Relaxed surfaces of Mn5O8 (C2/m)

Miller indices refer to the conventional cell with roughly a = 10.3 Å, b = 5.7 Å, c = 4.8 Å, beta = 109.4°. A slab's termination, or an adsorbate's site, needn't be the most stable one. Unless it was free, the lattice is the bulk crystal's, which may come from another functional.

A (100) slab (20 Mn and 32 O atoms), relaxed in r2SCAN:
52
Lattice="4.8457 0 0 0 5.6942 0 0 0 33.0718" pbc="T T F"
Mn 0.714 0 7.653
O 2.55 0 8.146
O 4.695 1.572 8.226
O 4.695 4.122 8.226
O 2.3 2.847 8.281
Mn 3.15 1.395 9.239
Mn 3.15 4.299 9.239
Mn 0.724 2.847 9.271
O 3.837 0 10.262
O 1.597 1.538 10.328
O 3.912 2.847 10.272
O 1.597 4.156 10.328
Mn 0.682 0 11.389
Mn 2.436 2.847 11.993
O 1.537 1.291 13.035
O 1.537 4.404 13.035
O 4.047 0 13.102
O 4.151 2.847 13.084
Mn 2.419 0 14.11
Mn 4.842 1.481 14.111
Mn 4.842 4.213 14.111
O 0.791 0 15.118
O 0.689 2.847 15.139
O 3.3 1.29 15.186
O 3.3 4.404 15.186
Mn 2.403 2.847 16.229
Mn 4.152 0 16.842
O 1.021 0 17.932
O 3.256 1.557 17.885
O 3.256 4.137 17.885
O 0.919 2.847 17.953
Mn 1.714 1.366 18.96
Mn 4.137 2.847 18.961
Mn 1.714 4.328 18.96
O 2.405 0 19.987
O 0.173 1.557 20.036
O 2.509 2.847 19.969
O 0.173 4.138 20.036
Mn 4.12 0 21.078
Mn 1.028 2.847 21.684
O 0.113 1.309 22.744
O 0.113 4.385 22.744
O 2.644 0 22.8
O 2.72 2.847 22.809
Mn 0.986 0 23.802
Mn 3.406 1.452 23.833
Mn 3.406 4.242 23.833
O 4.255 0 24.791
O 1.86 1.276 24.846
O 1.86 4.418 24.846
O 4.007 2.847 24.926
Mn 0.997 2.847 25.423

A (31-1) slab (40 Mn and 64 O atoms), relaxed in r2SCAN:
104
Lattice="7.4769 0 0 -0.2714 12.8783 0 0 0 24.7677" pbc="T T F"
O 6.772 2.321 7.144
O 6.636 8.76 7.144
O 6.155 5.032 7.435
O 6.02 11.471 7.435
O 4.173 1.871 7.532
O 4.038 8.311 7.532
Mn 5.331 3.353 7.604
Mn 5.195 9.792 7.604
O 3.75 4.348 7.739
O 3.614 10.787 7.739
Mn 2.673 2.859 8.082
Mn 4.538 6.353 8.084
Mn 2.537 9.298 8.082
Mn 4.403 12.792 8.084
O 1.604 1.251 8.437
O 1.468 7.69 8.437
O 1.003 3.766 8.657
Mn -0.02 5.367 8.669
O 0.868 10.205 8.657
Mn -0.156 11.806 8.669
Mn -0.034 2.158 8.774
Mn -0.17 8.597 8.774
O 6.548 0.485 9.144
O 6.412 6.925 9.144
O 5.935 3.17 9.294
O 5.799 9.609 9.294
O 3.554 6.382 9.893
O 3.418 12.821 9.893
O 3.013 2.619 10.17
O 2.878 9.058 10.17
Mn 2.202 0.975 10.263
Mn 2.066 7.414 10.263
O 0.865 5.832 10.353
O 0.729 12.271 10.353
O 0.55 1.927 10.699
O 0.415 8.366 10.699
Mn 6.959 0.391 11.023
Mn 4.78 3.176 10.995
Mn 1.529 3.907 11.036
Mn 6.823 6.83 11.023
Mn 4.644 9.615 10.995
Mn 1.394 10.346 11.036
O 5.78 5.233 11.268
O 5.645 11.672 11.268
O 5.412 1.293 11.575
Mn 4.123 6.229 11.643
O 5.277 7.732 11.575
Mn 3.987 12.668 11.643
O 3.277 4.569 11.939
O 3.141 11.008 11.939
O 2.751 0.75 12.039
O 2.615 7.189 12.039
O 0.431 4.009 12.729
O 0.295 10.448 12.729
O 7.382 0.19 12.829
O 7.246 6.629 12.829
Mn 6.4 4.969 13.124
Mn 6.264 11.408 13.124
O 5.246 3.466 13.193
O 5.11 9.906 13.193
O 4.743 5.966 13.5
O 4.607 12.405 13.5
Mn 1.652 0.853 13.731
Mn 3.7 4.369 13.744
Mn 1.516 7.292 13.731
Mn 3.564 10.808 13.744
Mn 5.879 1.583 13.772
Mn 5.743 8.022 13.772
O 2.631 2.832 14.069
O 2.495 9.271 14.069
O 2.181 5.366 14.414
O 2.045 11.806 14.414
Mn 0.98 3.785 14.505
Mn 0.844 10.224 14.505
O 0.168 2.14 14.597
O 0.033 8.58 14.597
O 6.969 4.816 14.875
O 6.833 11.256 14.875
O 4.723 1.589 15.474
O 4.588 8.029 15.474
O 4.111 4.274 15.624
O 3.975 10.713 15.624
Mn 3.216 2.602 15.994
Mn 3.08 9.041 15.994
O 2.178 0.993 16.111
Mn 3.066 5.832 16.099
O 2.042 7.432 16.111
Mn 2.93 12.271 16.099
O 1.578 3.508 16.331
O 1.442 9.948 16.331
Mn 0.509 1.901 16.686
Mn 5.984 4.846 16.684
Mn 0.373 8.34 16.686
Mn 5.849 11.285 16.684
O 6.909 0.412 17.029
O 6.773 6.851 17.029
Mn 5.327 1.406 17.164
O 6.485 2.888 17.235
Mn 5.192 7.845 17.164
O 6.349 9.327 17.235
O 4.367 6.166 17.333
O 4.232 12.605 17.333
O 3.886 2.438 17.623
O 3.751 8.877 17.623

A (001) slab (30 Mn and 48 O atoms), relaxed in r2SCAN with the first 26 atoms held:
78
Lattice="5.6942 0 0 0 10.2879 0 0 0 26.8419" pbc="T T F"
Mn 2.847 4.408 11.71
Mn 0 9.551 11.71
O 1.29 1.108 11.958
O 4.404 1.108 11.958
O 1.557 6.252 11.958
O 4.137 6.252 11.958
Mn 0 2.415 12.431
Mn 2.847 7.559 12.431
O 1.29 3.723 12.904
O 4.404 3.723 12.904
O 1.557 8.867 12.904
O 4.137 8.867 12.904
Mn 2.847 0.423 13.152
Mn 0 5.567 13.152
O 0 2.006 14.301
O 2.847 7.15 14.301
O 2.847 2.021 14.403
O 0 7.165 14.403
Mn 1.48 3.22 14.716
Mn 4.214 3.22 14.716
Mn 1.367 8.364 14.716
Mn 4.327 8.364 14.716
O 2.847 4.42 15.029
O 0 9.563 15.029
O 0 4.435 15.132
O 2.847 9.578 15.132
O 1.618 4.443 7.46
O 4.076 4.443 7.46
O 1.229 9.587 7.46
O 4.465 9.587 7.46
Mn 0 0.674 7.746
Mn 2.847 5.818 7.746
Mn 2.847 3.112 7.878
Mn 0 8.256 7.878
O 1.336 1.98 8.271
O 4.358 1.98 8.271
O 1.511 7.124 8.271
O 4.183 7.124 8.271
Mn 0 3.947 8.576
Mn 2.847 9.091 8.576
O 0 0.348 9.842
O 2.847 5.492 9.842
O 2.847 0.343 9.886
O 0 5.487 9.886
Mn 1.462 1.536 10.139
Mn 4.233 1.536 10.139
Mn 1.386 6.68 10.139
Mn 4.309 6.68 10.139
O 2.847 2.794 10.32
O 0 7.938 10.32
O 0 2.785 10.523
O 2.847 7.929 10.523
Mn 0 0.919 16.213
Mn 2.847 6.063 16.213
O 1.32 2.739 16.554
O 4.374 2.739 16.554
O 1.527 7.883 16.554
O 4.167 7.883 16.554
Mn 0 4.047 16.99
Mn 2.847 9.191 16.99
O 1.577 0.265 17.379
O 4.117 0.265 17.379
O 1.27 5.409 17.379
O 4.424 5.409 17.379
Mn 2.847 1.995 17.916
Mn 0 7.139 17.916
O 0 3.677 18.822
O 2.847 8.82 18.822
O 2.847 3.579 18.927
O 0 8.723 18.927
Mn 1.466 4.872 19.226
Mn 4.229 4.872 19.226
Mn 1.381 10.016 19.226
Mn 4.313 10.016 19.226
O 2.847 0.958 19.541
O 0 6.102 19.541
O 0 0.644 19.92
O 2.847 5.788 19.92

A (110) slab (30 Mn and 48 O atoms), relaxed in r2SCAN:
78
Lattice="4.8457 0 0 1.427 11.2507 0 0 0 27.9736" pbc="T T F"
O 4.012 3.25 7.251
O 2.302 8.876 7.251
O 1.516 0.291 7.438
O 4.653 5.916 7.438
Mn 3.205 4.796 7.716
Mn 1.496 10.421 7.716
Mn 0.448 2.417 8.143
Mn 3.584 8.043 8.143
O 1.532 3.989 8.421
O 4.669 9.614 8.421
O 4.105 0.843 8.567
O 2.396 6.468 8.567
Mn 2.395 0.008 9.012
Mn 5.531 5.634 9.012
O 1.54 1.616 9.627
O 4.677 7.242 9.627
O 4.023 4.76 9.749
O 2.314 10.386 9.749
Mn 4.854 0.69 10.39
Mn 3.145 6.315 10.39
Mn 2.498 3.314 10.48
Mn 5.634 8.939 10.48
O 1.63 5.312 10.716
O 4.767 10.937 10.716
O 4.144 2.293 11.01
O 2.435 7.918 11.01
O 0.706 0.556 12.083
O 3.843 6.181 12.083
O 1.544 3.153 12.328
O 4.681 8.778 12.328
Mn 0.712 5.229 12.591
Mn 3.848 10.855 12.591
Mn 4.846 2.132 12.714
Mn 3.137 7.757 12.714
O 3.305 1.299 13.422
O 1.596 6.925 13.422
O 4.05 3.746 13.473
O 2.34 9.372 13.473
Mn 2.423 2.882 13.987
Mn 5.559 8.507 13.987
O 0.796 2.018 14.5
O 3.932 7.643 14.5
O 1.54 4.464 14.552
O 4.677 10.09 14.552
Mn 4.845 3.632 15.26
Mn 3.136 9.257 15.26
Mn 4.134 0.535 15.382
Mn 2.424 6.16 15.382
O 3.301 2.611 15.645
O 1.592 8.237 15.645
O 4.139 5.208 15.891
O 2.43 10.834 15.891
O 0.701 3.471 16.964
O 3.838 9.096 16.964
O 3.215 0.452 17.257
O 1.506 6.077 17.257
Mn 2.348 2.45 17.493
Mn 5.484 8.076 17.493
Mn 4.837 5.074 17.584
Mn 3.128 10.7 17.584
O 0.823 1.004 18.224
O 3.959 6.629 18.224
O 3.305 4.147 18.347
O 1.596 9.773 18.347
Mn 4.16 0.13 18.961
Mn 2.451 5.756 18.961
O 0.74 4.921 19.406
O 3.877 10.547 19.406
O 3.313 1.775 19.552
O 1.604 7.4 19.552
Mn 4.398 3.347 19.831
Mn 2.688 8.972 19.831
Mn 1.641 0.968 20.258
Mn 4.777 6.594 20.258
O 3.329 5.473 20.536
O 1.62 11.099 20.536
O 0.834 2.513 20.722
O 3.97 8.139 20.722
